Relaxed point defects in WMo2C3 (R32)

Each is one defect in a periodic cell, named by the atoms that it adds and removes. Nearby atoms may have rearranged, and its site needn't be the most stable one. Unless it was free, the lattice is the bulk crystal's, which may come from another functional.

Cu in place of one W atom (C36CuMo24W11), relaxed in r2SCAN:
72
Lattice="-2.5214 -4.3672 8.4715 0 0 16.9429 -7.5643 4.3672 8.4715" pbc="T T T"
Cu 0 -0.001 0
Mo 0 0 2.759
C -0.842 -1.459 4.21
W -2.522 -1.449 5.647
Mo 0 0 5.633
Mo -2.52 1.453 5.648
C -0.843 -1.445 7.065
C -3.361 -0.005 7.063
Mo -2.536 -1.474 8.474
W -5.043 0 8.472
W 0 0 8.471
Mo -2.52 1.454 8.469
C -3.41 -2.836 9.929
C -3.362 0.009 9.879
C -5.89 1.449 9.874
W -5.045 -2.907 11.293
Mo -2.523 -1.449 11.294
Mo -5.043 0.001 11.296
Mo 0 0 11.31
W -2.52 1.453 11.298
C -3.359 -2.912 12.69
C -5.886 -1.46 12.707
C -0.843 -1.459 12.733
C -3.351 -0.002 12.698
C -5.89 1.464 12.716
W -7.559 -1.455 14.121
W -2.522 -1.464 14.119
Mo -5.042 0 14.118
Mo -7.558 1.458 14.121
W -5.046 2.912 14.117
Mo 0 0 14.184
C -3.356 -2.912 15.532
C -5.889 -1.455 15.534
C -0.889 -1.531 15.487
C -8.315 -0.003 15.486
C -3.365 -0.009 15.54
C -5.875 1.46 15.535
Mo -2.497 -1.461 16.946
Mo -7.572 -1.433 16.946
W -5.042 0 16.943
Mo -7.573 1.434 16.94
Mo -5.045 2.912 16.945
C -3.365 0.008 18.346
C -8.394 2.915 18.349
C -3.367 -2.919 18.353
C -5.876 -1.462 18.351
C -8.316 0.006 18.399
C -5.888 1.454 18.352
Mo -7.56 -1.454 19.762
Mo -2.522 -1.464 19.765
Mo -5.042 0 19.767
W -7.558 1.459 19.767
Mo -5.046 2.912 19.767
C -3.36 -2.911 21.196
C -5.887 -1.462 21.179
C -8.405 0.002 21.162
C -3.351 -0.002 21.188
C -5.891 1.464 21.169
Mo -5.044 -2.907 22.595
Mo -5.044 0 22.59
Mo -7.571 1.452 22.592
C -3.402 -2.832 23.958
C -5.892 -1.453 24.007
C -8.409 -0.008 24.005
C -5.875 1.457 24.012
Mo -5.02 -2.907 25.412
Mo -7.582 1.474 25.411
C -5.88 -1.46 26.823
C -8.408 0.005 26.825
C -8.445 2.832 26.871
W -7.571 1.451 28.239
C -8.406 0.002 29.667

Cu in place of one Mo atom (C36CuMo23W12), relaxed in r2SCAN:
72
Lattice="-2.5214 -4.3672 8.4715 0 0 16.9429 -7.5643 4.3672 8.4715" pbc="T T T"
W 0 0 0.064
Cu 0 0 2.832
C -0.889 -1.541 4.276
Mo 0 -0.001 5.584
W -5.046 2.912 5.652
C -0.842 -1.444 7.034
C -3.366 -0.008 7.069
Mo -2.526 -1.449 8.475
W -5.045 0.002 8.473
W 0 -0.001 8.461
Mo -2.52 1.453 8.467
C -3.405 -2.847 9.838
C -3.364 0.01 9.887
C -5.891 1.451 9.891
W -5.023 -2.903 11.296
Mo -2.533 -1.469 11.293
Mo -5.045 0.002 11.298
Mo 0 -0.002 11.299
W -2.52 1.454 11.295
C -3.41 -2.827 12.749
C -5.892 -1.468 12.703
C -0.843 -1.461 12.701
C -3.349 0.001 12.704
C -5.89 1.465 12.698
Mo -5.044 -2.907 14.12
W -2.522 -1.45 14.12
Mo -5.043 0 14.115
Mo 0.001 0 14.128
Mo -7.571 1.453 14.123
Mo -2.52 1.454 14.125
C -3.347 -2.92 15.514
C -5.886 -1.446 15.531
C -8.417 -0.005 15.547
C -3.364 -0.009 15.522
C -5.877 1.456 15.54
C -0.842 -1.444 15.555
Mo -7.558 -1.451 16.949
Mo -2.519 -1.467 16.946
W -5.04 -0.001 16.944
Mo -7.555 1.455 16.941
Mo -5.046 2.912 16.942
C -8.328 0.007 18.31
C -3.367 -2.921 18.357
C -5.875 -1.461 18.359
C -3.362 0.008 18.362
C -5.886 1.452 18.359
C -8.395 2.913 18.36
Mo -2.503 -1.461 19.764
Mo -7.569 -1.439 19.764
Mo -5.041 0 19.77
W -7.568 1.435 19.767
Mo -5.045 2.911 19.764
C -3.368 -2.904 21.177
C -5.889 -1.469 21.175
C -8.308 0.002 21.22
C -3.351 0 21.17
C -5.889 1.468 21.173
W -7.561 -1.455 22.588
W -2.521 -1.463 22.592
Mo -5.042 0 22.586
Mo -7.559 1.457 22.595
C -3.347 -2.919 24.018
C -5.886 -1.446 24.002
C -8.42 -0.006 23.985
C -5.879 1.458 23.994
Mo -5.043 -2.904 25.414
Mo -7.574 1.451 25.412
C -5.88 -1.458 26.831
C -8.409 0.004 26.829
C -8.437 2.842 26.781
W -7.583 1.469 28.238
C -8.395 -0.001 29.647

Cu in place of one C atom (C35CuMo24W12), relaxed in r2SCAN:
72
Lattice="-2.5214 -4.3672 8.4715 0 0 16.9429 -7.5643 4.3672 8.4715" pbc="T T T"
Mo -0.118 0.005 2.736
C -0.866 -1.442 4.236
Mo -0.118 0.009 5.734
Mo -2.541 1.46 5.651
C -0.868 -1.458 7.084
C -3.376 -0.009 7.062
Mo -2.53 -1.456 8.47
W -5.037 -0.004 8.48
Mo -2.524 1.45 8.47
C -3.393 -2.905 9.858
C -3.362 -0.003 9.887
C -5.881 1.437 9.866
Mo -4.981 2.852 11.214
Mo -2.519 -1.468 11.296
Mo -5.037 -0.007 11.3
W -2.509 1.44 11.296
W -7.553 1.476 11.301
C -3.391 -2.919 12.707
C -5.887 -1.457 12.707
C -3.345 -0.016 12.707
C -5.858 1.474 12.709
W -2.516 -1.471 14.116
W -7.553 -1.442 14.115
Mo -5.037 -0.01 14.115
Mo -2.507 1.438 14.122
Mo -7.557 1.472 14.115
W -4.975 2.842 14.207
C -5.886 -1.448 15.532
C -0.841 -1.433 15.545
C -8.401 0.005 15.52
C -3.361 -0.019 15.527
C -3.379 -2.898 15.556
C -5.867 1.441 15.552
Mo -2.528 -1.456 16.948
Mo -7.558 -1.446 16.932
W -5.036 -0.007 16.936
Mo -7.565 1.453 16.929
Mo -2.524 1.451 16.94
W -2.518 -4.36 16.959
C -5.851 -1.47 18.337
C -0.853 -1.466 18.329
C -5.864 1.462 18.336
C -8.393 2.929 18.337
C -3.367 -2.923 18.355
C -8.408 0.012 18.36
C -3.376 0.006 18.353
W -7.509 1.521 19.684
Mo -2.515 -4.357 19.773
Mo -2.539 -1.461 19.765
Mo -5.047 -0.003 19.772
W -2.542 1.46 19.766
C -3.365 -2.909 21.179
C -5.887 -1.483 21.18
Cu -8.465 -0.019 21.178
C -3.368 -0.001 21.179
C -5.892 1.478 21.178
C -8.386 2.891 21.177
W -2.539 -1.461 22.59
Mo -5.046 0 22.587
Mo -7.515 1.511 22.667
C -3.355 -2.916 24.002
C -5.863 -1.463 24.025
C -8.407 -0.005 23.997
C -5.852 1.469 24.017
W -2.519 -4.361 25.396
Mo -7.557 -1.447 25.433
Mo -7.564 1.452 25.421
C -5.873 -1.455 26.826
C -8.4 0.021 26.838
Mo -7.55 -1.44 28.241
C -8.387 0.016 29.65
Mo -10.079 0.008 31.055
